Relaxed crystal structures

Sr2Ca2Sb2O (I4/mmm), relaxed in r2SCAN+rVV10:
{"group": "I4/mmm", "cell": {"a": 4.767, "c": 16.871}, "sites": [["Sr", "4e", 0, 0, 0.1654], ["Ca", "4c", 0, 0.5, 0], ["Sb", "4e", 0, 0, 0.3664], ["O", "2a", 0, 0, 0]]}
